Relaxed structures from a DFT study of CH3C(CH3)CHC(CH3)CH3 adsorbed on Ru(10-11)

They can include metastable forms and reference structures, such as a clean host or a free molecule. Learned potentials proposed many of the starting structures, and made any amorphous part.

A slab (C7H13Ru56), relaxed in rev-vdW-DF2 with the first 28 atoms held:
76
Lattice="9.7555 0 0 -4.8777 9.4871 0 0 0 22.5" pbc="T T F"
Ru 3.493 0 6
Ru 8.371 1.355 6
Ru 3.493 2.711 6
Ru -1.385 4.066 6
Ru 3.493 5.421 6
Ru -1.385 6.777 6
Ru 3.493 8.132 6
Ru 0.866 0 6.343
Ru 5.743 1.355 6.343
Ru 0.866 2.711 6.343
Ru 5.744 4.066 6.343
Ru 0.866 5.421 6.343
Ru 5.744 6.777 6.343
Ru 0.866 8.132 6.343
Ru 7.241 0 8.058
Ru 2.363 1.355 8.058
Ru 7.241 2.711 8.058
Ru 2.363 4.066 8.058
Ru -2.515 5.421 8.058
Ru 2.363 6.777 8.058
Ru -2.515 8.132 8.058
Ru 4.614 0 8.401
Ru -0.264 1.355 8.401
Ru 4.614 2.711 8.401
Ru -0.264 4.066 8.401
Ru 4.614 5.421 8.401
Ru -0.264 6.777 8.401
Ru 4.614 8.132 8.401
Ru 6.112 1.363 10.14
Ru 1.225 0.01 10.161
Ru 1.225 2.717 10.161
Ru 6.094 4.069 10.154
Ru 1.221 5.428 10.156
Ru 6.098 6.787 10.155
Ru 1.221 8.145 10.153
Ru 8.369 0 10.482
Ru 3.471 1.359 10.479
Ru -1.388 2.725 10.482
Ru 3.458 4.059 10.5
Ru -1.404 5.434 10.483
Ru 3.472 6.776 10.483
Ru -1.416 8.149 10.5
Ru 5.029 0.011 12.132
Ru 0.113 1.359 12.136
Ru 5.026 2.709 12.131
Ru 0.123 4.095 12.146
Ru 5.007 5.415 12.141
Ru 0.124 6.794 12.143
Ru 5.008 8.121 12.144
Ru 7.226 1.363 12.418
Ru 7.223 4.073 12.426
Ru 2.343 5.455 12.426
Ru -2.535 6.757 12.428
Ru 2.349 8.14 12.426
Ru 2.385 0.001 12.535
Ru 2.37 2.729 12.531
C 2.696 1.405 14.55
C 2.166 0.048 14.688
H -0.028 0.306 14.692
H 3.786 1.441 14.663
H -0.092 2.284 14.657
C 2.076 2.719 14.68
H -0.683 8.729 14.947
H 4.037 3.665 14.985
H 0.352 3.961 15.013
H 2.657 4.795 15.018
H -1.982 7.513 15.063
H 5.429 8.185 15.138
C 0.653 2.909 15.169
C -4.106 9.262 15.224
C 2.988 3.774 15.295
C -1.712 8.559 15.299
H 0.707 0.043 16.296
H 0.583 2.704 16.256
H 2.941 3.712 16.401
H -1.724 8.656 16.404

A slab (C7H13Ru56), relaxed in rev-vdW-DF2 with the first 28 atoms held:
76
Lattice="9.7555 0 0 -4.8777 9.4871 0 0 0 22.5" pbc="T T F"
Ru 3.493 0 6
Ru 8.371 1.355 6
Ru 3.493 2.711 6
Ru -1.385 4.066 6
Ru 3.493 5.421 6
Ru -1.385 6.777 6
Ru 3.493 8.132 6
Ru 0.866 0 6.343
Ru 5.743 1.355 6.343
Ru 0.866 2.711 6.343
Ru 5.744 4.066 6.343
Ru 0.866 5.421 6.343
Ru 5.744 6.777 6.343
Ru 0.866 8.132 6.343
Ru 7.241 0 8.058
Ru 2.363 1.355 8.058
Ru 7.241 2.711 8.058
Ru 2.363 4.066 8.058
Ru -2.515 5.421 8.058
Ru 2.363 6.777 8.058
Ru -2.515 8.132 8.058
Ru 4.614 0 8.401
Ru -0.264 1.355 8.401
Ru 4.614 2.711 8.401
Ru -0.264 4.066 8.401
Ru 4.614 5.421 8.401
Ru -0.264 6.777 8.401
Ru 4.614 8.132 8.401
Ru 1.216 0 10.144
Ru 6.094 1.37 10.145
Ru 6.101 4.078 10.146
Ru 1.221 5.428 10.134
Ru 6.101 6.779 10.147
Ru 1.218 2.719 10.153
Ru 1.217 8.139 10.155
Ru 8.347 0 10.494
Ru 3.471 1.366 10.491
Ru -1.377 2.732 10.5
Ru 3.471 4.072 10.49
Ru -1.354 5.426 10.511
Ru 3.469 6.782 10.492
Ru -1.378 8.121 10.499
Ru 5 0.037 12.139
Ru 0.127 1.33 12.137
Ru 5.012 2.717 12.147
Ru 5 5.424 12.145
Ru 5.013 8.132 12.146
Ru 0.12 4.034 12.232
Ru 0.12 6.821 12.234
Ru 7.208 1.381 12.413
Ru 2.384 2.658 12.441
Ru 7.2 4.073 12.415
Ru 2.415 5.428 12.427
Ru -2.554 6.782 12.415
Ru 2.382 8.197 12.44
Ru -2.549 9.474 12.413
C 0.771 5.434 14.136
H 1.909 5.435 14.32
C 0.244 4.08 14.389
C 0.241 6.784 14.393
H 2.286 3.196 14.495
H 2.28 7.671 14.502
H -1.942 4.409 14.595
H -1.946 6.451 14.598
H 0.929 2.095 14.986
C 1.277 3.137 14.993
C 1.271 7.731 14.997
H 0.921 8.772 14.984
H -1.343 2.8 15.076
C -1.095 3.871 15.073
C -1.099 6.99 15.076
H -1.349 8.061 15.08
H 1.502 3.419 16.043
H 1.491 7.454 16.05
H -1.07 4.219 16.126
H -1.075 6.641 16.128

A slab (C7H13Ru56), relaxed in rev-vdW-DF2 with the first 28 atoms held:
76
Lattice="9.7555 0 0 -4.8777 9.4871 0 0 0 22.5" pbc="T T F"
Ru 3.493 0 6
Ru 8.371 1.355 6
Ru 3.493 2.711 6
Ru -1.385 4.066 6
Ru 3.493 5.421 6
Ru -1.385 6.777 6
Ru 3.493 8.132 6
Ru 0.866 0 6.343
Ru 5.743 1.355 6.343
Ru 0.866 2.711 6.343
Ru 5.744 4.066 6.343
Ru 0.866 5.421 6.343
Ru 5.744 6.777 6.343
Ru 0.866 8.132 6.343
Ru 7.241 0 8.058
Ru 2.363 1.355 8.058
Ru 7.241 2.711 8.058
Ru 2.363 4.066 8.058
Ru -2.515 5.421 8.058
Ru 2.363 6.777 8.058
Ru -2.515 8.132 8.058
Ru 4.614 0 8.401
Ru -0.264 1.355 8.401
Ru 4.614 2.711 8.401
Ru -0.264 4.066 8.401
Ru 4.614 5.421 8.401
Ru -0.264 6.777 8.401
Ru 4.614 8.132 8.401
Ru 1.223 0.011 10.144
Ru 1.224 2.723 10.142
Ru 6.087 4.074 10.133
Ru 6.099 6.784 10.144
Ru 1.216 8.131 10.146
Ru 6.103 1.364 10.16
Ru 1.231 5.423 10.154
Ru 8.344 0.011 10.486
Ru 3.49 1.364 10.49
Ru 8.345 2.728 10.492
Ru 3.508 4.08 10.502
Ru -1.419 5.416 10.502
Ru 3.503 6.766 10.502
Ru -1.404 8.131 10.493
Ru 0.151 1.361 12.132
Ru 0.146 4.057 12.148
Ru 0.13 6.772 12.145
Ru 4.998 8.175 12.133
Ru 0.133 9.474 12.143
Ru 4.995 2.693 12.158
Ru 5.013 5.455 12.219
Ru 2.344 0.021 12.417
Ru 7.258 1.308 12.444
Ru 2.335 2.715 12.415
Ru 2.331 5.427 12.424
Ru -2.504 6.839 12.436
Ru 2.333 8.117 12.417
Ru 7.296 4.038 12.519
H 5.185 3.208 14.328
C 5.92 4.055 14.321
H 6.682 1.486 14.413
C 5.233 5.361 14.393
H -2.771 6.767 14.499
C 7.262 3.622 14.659
H 3.274 4.41 14.692
H 8.421 1.792 14.913
H 3.275 6.194 14.899
H 5.391 7.452 14.935
C 7.385 2.15 15.004
C 5.995 6.535 14.981
C 3.861 5.272 15.061
H -1.38 5.47 15.142
H -0.489 3.963 15.341
C -1.481 4.428 15.456
H 7.054 1.95 16.044
H 6.267 6.349 16.039
H 3.972 5.144 16.157
H -1.737 4.402 16.534

A slab (C7H13Ru56), relaxed in rev-vdW-DF2 with the first 28 atoms held:
76
Lattice="9.7555 0 0 -4.8777 9.4871 0 0 0 22.5" pbc="T T F"
Ru 3.493 0 6
Ru 8.371 1.355 6
Ru 3.493 2.711 6
Ru -1.385 4.066 6
Ru 3.493 5.421 6
Ru -1.385 6.777 6
Ru 3.493 8.132 6
Ru 0.866 0 6.343
Ru 5.743 1.355 6.343
Ru 0.866 2.711 6.343
Ru 5.744 4.066 6.343
Ru 0.866 5.421 6.343
Ru 5.744 6.777 6.343
Ru 0.866 8.132 6.343
Ru 7.241 0 8.058
Ru 2.363 1.355 8.058
Ru 7.241 2.711 8.058
Ru 2.363 4.066 8.058
Ru -2.515 5.421 8.058
Ru 2.363 6.777 8.058
Ru -2.515 8.132 8.058
Ru 4.614 0 8.401
Ru -0.264 1.355 8.401
Ru 4.614 2.711 8.401
Ru -0.264 4.066 8.401
Ru 4.614 5.421 8.401
Ru -0.264 6.777 8.401
Ru 4.614 8.132 8.401
Ru 1.214 0.003 10.147
Ru 6.095 4.079 10.148
Ru 6.106 6.784 10.141
Ru 6.094 1.362 10.152
Ru 1.217 2.718 10.152
Ru 1.223 5.427 10.172
Ru 1.223 8.14 10.174
Ru 8.337 0.001 10.494
Ru 3.469 1.363 10.487
Ru 8.345 2.711 10.485
Ru 3.464 4.072 10.493
Ru -1.383 5.431 10.492
Ru 3.462 6.78 10.476
Ru -1.383 8.135 10.491
Ru 0.126 1.34 12.141
Ru 5.001 2.738 12.143
Ru 5.01 5.437 12.136
Ru 5.012 8.126 12.134
Ru 4.983 0.041 12.155
Ru 0.108 4.037 12.15
Ru 0.119 6.782 12.178
Ru 2.325 -0.001 12.422
Ru 7.22 1.399 12.418
Ru 2.343 2.681 12.421
Ru 7.206 4.08 12.421
Ru -2.544 6.784 12.418
Ru 2.385 5.378 12.51
Ru 2.385 8.185 12.51
H 0.302 6.784 14.19
C 1.445 6.789 14.257
H -0.098 4.569 14.494
H -0.108 9.011 14.472
C 1.922 5.441 14.605
C 1.913 8.14 14.602
H 4.069 5.776 14.98
H 4.062 7.826 14.982
H 6.03 0.632 15.099
H 1.169 3.459 15.1
C 0.831 4.507 15.103
C 0.815 9.07 15.091
H 3.461 4.17 15.405
C 3.207 5.24 15.396
C 3.193 8.353 15.396
H 3.437 9.425 15.41
H 0.542 4.768 16.142
H 0.509 8.804 16.124
H 3.068 5.565 16.445
H 3.055 8.023 16.445

A slab (C7H13Ru56), relaxed in rev-vdW-DF2 with the first 28 atoms held:
76
Lattice="9.7555 0 0 -4.8777 9.4871 0 0 0 22.5" pbc="T T F"
Ru 3.493 0 6
Ru 8.371 1.355 6
Ru 3.493 2.711 6
Ru -1.385 4.066 6
Ru 3.493 5.421 6
Ru -1.385 6.777 6
Ru 3.493 8.132 6
Ru 0.866 0 6.343
Ru 5.743 1.355 6.343
Ru 0.866 2.711 6.343
Ru 5.744 4.066 6.343
Ru 0.866 5.421 6.343
Ru 5.744 6.777 6.343
Ru 0.866 8.132 6.343
Ru 7.241 0 8.058
Ru 2.363 1.355 8.058
Ru 7.241 2.711 8.058
Ru 2.363 4.066 8.058
Ru -2.515 5.421 8.058
Ru 2.363 6.777 8.058
Ru -2.515 8.132 8.058
Ru 4.614 0 8.401
Ru -0.264 1.355 8.401
Ru 4.614 2.711 8.401
Ru -0.264 4.066 8.401
Ru 4.614 5.421 8.401
Ru -0.264 6.777 8.401
Ru 4.614 8.132 8.401
Ru 1.227 2.722 10.147
Ru 6.101 4.079 10.143
Ru 1.211 5.429 10.129
Ru 1.219 0.01 10.154
Ru 6.098 1.367 10.152
Ru 6.108 6.781 10.151
Ru 1.226 8.137 10.158
Ru 8.348 0.005 10.483
Ru 3.474 1.367 10.494
Ru -1.374 2.736 10.504
Ru 3.454 4.087 10.497
Ru -1.367 5.412 10.501
Ru 3.474 6.779 10.492
Ru -1.403 8.148 10.481
Ru 5.015 0.006 12.149
Ru 0.125 1.333 12.141
Ru 5.017 2.712 12.138
Ru 5.02 5.446 12.144
Ru 0.156 6.801 12.133
Ru 5.023 8.138 12.143
Ru 0.096 4.079 12.241
Ru 7.216 1.363 12.419
Ru 2.381 2.682 12.44
Ru 7.197 4.075 12.407
Ru -2.527 6.784 12.415
Ru 2.357 8.162 12.428
Ru -2.529 9.485 12.425
Ru 2.429 5.427 12.552
C 1.684 4.213 14.334
H 2.127 3.167 14.409
C 0.21 4.154 14.423
H -0.326 6.298 14.532
H 0.213 1.963 14.675
H 4.254 3.69 14.742
C 2.675 5.208 14.71
H -1.367 2.741 14.956
H -1.62 5.168 14.963
C -0.532 5.335 15.033
H 4.83 5.362 14.966
H 1.479 7.039 15.043
C -0.279 2.864 15.084
C 4.007 4.662 15.195
C 2.342 6.497 15.443
H 3.215 7.167 15.39
H -0.277 5.448 16.105
H -0.065 2.896 16.172
H 3.977 4.537 16.296
H 2.153 6.29 16.515
